Relaxed structures: Cmcm V2B3(010) on Fm-3m MgO(100)

5 cells of V2B3(010) on 5 of MgO(100), with [20-1] along [01-3]; the film is strained by −0.3% and −2.0% in the plane and +0.5% along its normal. The learned potential PET-MAD placed the film on the substrate, for up to three pairs of terminations. DFT then relaxed up to 6 Å on each side of the interface, with the rest of the substrate held and the rest of the film rigid, and the same atoms of each slab alone.

The interface (60 B, 45 Mg, 45 O and 40 V atoms), relaxed in r2SCAN+rVV10:
190
Lattice="2.9591 5.9181 0 -5.9181 2.9591 0 0 0 50.4" pbc="T T F"
O -1.482 1.479 7.292
Mg -2.962 2.959 7.308
Mg -0.003 2.959 7.308
O -4.441 4.438 7.292
O -1.482 4.438 7.292
O 1.477 4.438 7.292
Mg -2.962 5.918 7.308
Mg -0.003 5.918 7.308
Mg 2.956 5.918 7.308
O -1.482 7.397 7.292
Mg -1.482 1.479 9.396
O -2.962 2.958 9.415
O -0.003 2.959 9.415
Mg -4.441 4.439 9.396
Mg -1.482 4.439 9.396
Mg 1.477 4.439 9.396
O -2.962 5.918 9.415
O -0.003 5.918 9.415
O 2.956 5.918 9.415
Mg -1.482 7.397 9.396
O -1.481 1.479 11.508
Mg -2.961 2.959 11.49
Mg -0.002 2.959 11.49
O -4.44 4.438 11.508
O -1.481 4.438 11.508
O 1.478 4.438 11.508
Mg -2.961 5.918 11.49
Mg -0.002 5.918 11.49
Mg 2.957 5.918 11.49
O -1.481 7.397 11.508
O 0 0 13.591
Mg -1.48 1.48 13.591
O -2.959 2.959 13.591
O 0 2.959 13.591
Mg -4.439 4.439 13.591
Mg -1.48 4.439 13.591
Mg 1.48 4.439 13.591
O -2.959 5.918 13.591
O 0 5.918 13.591
Mg -1.48 7.398 13.591
Mg 0 0 15.683
O -1.48 1.48 15.683
Mg -2.959 2.959 15.683
Mg 0 2.959 15.683
O -4.439 4.439 15.683
O -1.48 4.439 15.683
O 1.48 4.439 15.683
Mg -2.959 5.918 15.683
Mg 0 5.918 15.683
O -1.48 7.398 15.683
O 0 0 17.775
Mg -1.48 1.48 17.775
O -2.959 2.959 17.775
O 0 2.959 17.775
Mg -4.439 4.439 17.775
Mg -1.48 4.439 17.775
Mg 1.48 4.439 17.775
O -2.959 5.918 17.775
O 0 5.918 17.775
Mg -1.48 7.398 17.775
O -1.476 1.474 19.871
Mg -2.958 2.954 19.871
Mg 0 2.958 19.873
O -4.438 4.436 19.875
O -1.479 4.44 19.875
O 1.477 4.44 19.87
Mg -2.956 5.92 19.872
Mg 0.001 5.917 19.876
O -1.478 7.396 19.872
Mg -2.959 8.875 19.875
Mg -1.475 1.492 21.971
O -2.961 2.929 21.954
O 0.002 2.961 21.962
Mg -4.42 4.433 21.971
Mg -1.499 4.434 21.977
Mg 1.48 4.421 21.964
O -2.95 5.944 21.959
O 0.014 5.918 21.994
O 2.944 5.906 21.988
Mg -1.475 7.398 21.981
O -4.401 4.414 23.986
O -1.532 4.447 24.017
Mg -0.031 0.041 24.061
O -1.456 1.52 24.128
Mg -2.971 2.939 24.096
Mg 0.014 2.952 24.064
O 1.47 4.393 24.137
Mg -2.94 5.933 24.088
Mg 0.024 5.861 24.06
O -1.465 7.399 24.195
V -1.106 2.035 26.498
V 1.279 3.974 26.466
V -5.146 2.643 26.635
V -2.837 4.472 26.569
V -0.576 6.329 26.66
B -4.927 4.778 27.148
B -3.11 2.425 27.183
B -0.786 4.187 27.155
B 1.573 5.959 27.167
B -2.618 6.539 27.181
B -2.253 1.228 28.113
B 0.101 3.001 28.057
B -4.032 3.603 28.118
B -1.691 5.361 28.124
B -3.47 7.736 28.1
V -0.199 0.93 28.997
V -1.965 3.296 28.991
V 0.395 5.074 28.997
V -3.758 5.668 28.985
V -1.382 7.441 29.012
B 0.098 3.002 29.836
B -2.266 1.228 29.856
B -4.042 3.597 29.856
B -1.682 5.366 29.858
B -3.456 7.735 29.852
B -3.155 2.412 30.723
B -0.787 4.181 30.719
B -4.935 4.78 30.718
B 1.578 5.96 30.723
B -2.569 6.552 30.723
V -1.086 2.114 31.587
V -5.229 2.706 31.587
V 1.281 3.889 31.587
V -2.861 4.481 31.587
V -0.494 6.257 31.587
B -3.158 2.41 32.453
B -0.791 4.185 32.453
B -4.933 4.777 32.453
B 1.577 5.961 32.453
B -2.566 6.553 32.453
B -2.27 1.226 33.394
B 0.097 3.002 33.394
B -4.045 3.593 33.394
B -1.678 5.369 33.394
B -3.454 7.736 33.394
V -0.199 0.93 34.073
V -1.974 3.298 34.073
V 0.393 5.073 34.073
V -3.75 5.665 34.073
V -1.382 7.44 34.073
V -2.271 1.226 35.714
V 0.096 3.001 35.714
V -4.047 3.593 35.714
V -1.68 5.369 35.714
V -3.455 7.736 35.714
B -0.2 0.929 36.392
B -1.975 3.296 36.392
B 0.392 5.072 36.392
B -3.751 5.664 36.392
B -1.384 7.439 36.392
B -1.086 2.114 37.335
B -5.229 2.706 37.335
B 1.281 3.889 37.335
B -2.862 4.481 37.335
B -0.494 6.257 37.335
V -3.158 2.41 38.2
V -0.791 4.186 38.2
V -4.933 4.777 38.2
V 1.577 5.961 38.2
V -2.566 6.553 38.2
B -1.087 2.114 39.065
B -5.23 2.706 39.065
B 1.28 3.889 39.065
B -2.862 4.481 39.065
B -0.495 6.257 39.065
B -0.199 0.93 39.925
B -1.975 3.298 39.925
B 0.392 5.073 39.925
B -3.75 5.665 39.925
B -1.383 7.44 39.925
V -2.27 1.227 40.754
V 0.098 3.002 40.754
V -4.045 3.594 40.754
V -1.678 5.37 40.754
V -3.453 7.737 40.754
B -0.2 0.93 41.662
B -1.975 3.297 41.662
B 0.392 5.073 41.662
B -3.751 5.665 41.662
B -1.384 7.44 41.662
B -1.088 2.111 42.632
B -5.231 2.703 42.632
B 1.279 3.886 42.632
B -2.864 4.478 42.632
B -0.496 6.253 42.632
V -3.16 2.409 43.16
V -0.793 4.185 43.16
V -4.935 4.777 43.16
V 1.575 5.96 43.16
V -2.568 6.552 43.16

The strained slab of Cmcm V2B3(010) alone (60 B and 40 V atoms), relaxed in r2SCAN+rVV10:
100
Lattice="2.9591 5.9181 0 -5.9181 2.9591 0 0 0 30.24" pbc="T T F"
V -1.084 2.108 6.795
V -5.226 2.7 6.795
V 1.284 3.884 6.795
V -2.859 4.476 6.795
V -0.492 6.251 6.795
B -3.155 2.404 7.385
B -0.787 4.179 7.385
B -4.93 4.771 7.385
B 1.58 5.955 7.385
B -2.563 6.547 7.385
B -2.267 1.221 8.323
B 0.1 2.996 8.323
B -4.042 3.588 8.323
B -1.675 5.363 8.323
B -3.45 7.73 8.323
V -0.196 0.925 9.224
V -1.971 3.292 9.224
V 0.396 5.067 9.224
V -3.746 5.659 9.224
V -1.379 7.435 9.224
B -2.267 1.22 10.075
B 0.1 2.996 10.075
B -4.042 3.588 10.075
B -1.675 5.363 10.075
B -3.451 7.731 10.075
B -3.155 2.404 10.944
B -0.787 4.18 10.944
B -4.93 4.771 10.944
B 1.58 5.955 10.944
B -2.563 6.547 10.944
V -1.083 2.108 11.811
V -5.226 2.7 11.811
V 1.284 3.884 11.811
V -2.859 4.476 11.811
V -0.491 6.251 11.811
B -3.155 2.404 12.676
B -0.788 4.18 12.676
B -4.931 4.771 12.676
B 1.579 5.955 12.676
B -2.563 6.547 12.676
B -2.267 1.22 13.618
B 0.1 2.996 13.618
B -4.043 3.588 13.618
B -1.675 5.363 13.618
B -3.451 7.73 13.618
V -0.196 0.925 14.296
V -1.972 3.292 14.296
V 0.396 5.067 14.296
V -3.747 5.659 14.296
V -1.38 7.435 14.296
V -2.269 1.22 15.938
V 0.099 2.995 15.938
V -4.044 3.587 15.938
V -1.677 5.363 15.938
V -3.452 7.73 15.938
B -0.197 0.923 16.616
B -1.973 3.291 16.616
B 0.395 5.066 16.616
B -3.748 5.658 16.616
B -1.381 7.433 16.616
B -1.084 2.108 17.558
B -5.226 2.7 17.558
B 1.284 3.884 17.558
B -2.859 4.475 17.558
B -0.492 6.251 17.558
V -3.155 2.404 18.423
V -0.788 4.18 18.423
V -4.931 4.771 18.423
V 1.579 5.955 18.423
V -2.563 6.547 18.423
B -1.084 2.108 19.288
B -5.227 2.7 19.288
B 1.283 3.884 19.288
B -2.86 4.475 19.288
B -0.492 6.251 19.288
B -0.197 0.925 20.149
B -1.972 3.292 20.149
B 0.395 5.067 20.149
B -3.748 5.659 20.149
B -1.38 7.435 20.149
V -2.267 1.221 20.977
V 0.1 2.996 20.977
V -4.042 3.588 20.977
V -1.675 5.364 20.977
V -3.451 7.731 20.977
B -0.197 0.924 21.885
B -1.973 3.291 21.885
B 0.394 5.067 21.885
B -3.748 5.659 21.885
B -1.381 7.434 21.885
B -1.086 2.105 22.855
B -5.228 2.697 22.855
B 1.282 3.88 22.855
B -2.861 4.472 22.855
B -0.494 6.248 22.855
V -3.157 2.403 23.384
V -0.79 4.179 23.384
V -4.933 4.771 23.384
V 1.577 5.954 23.384
V -2.565 6.546 23.384
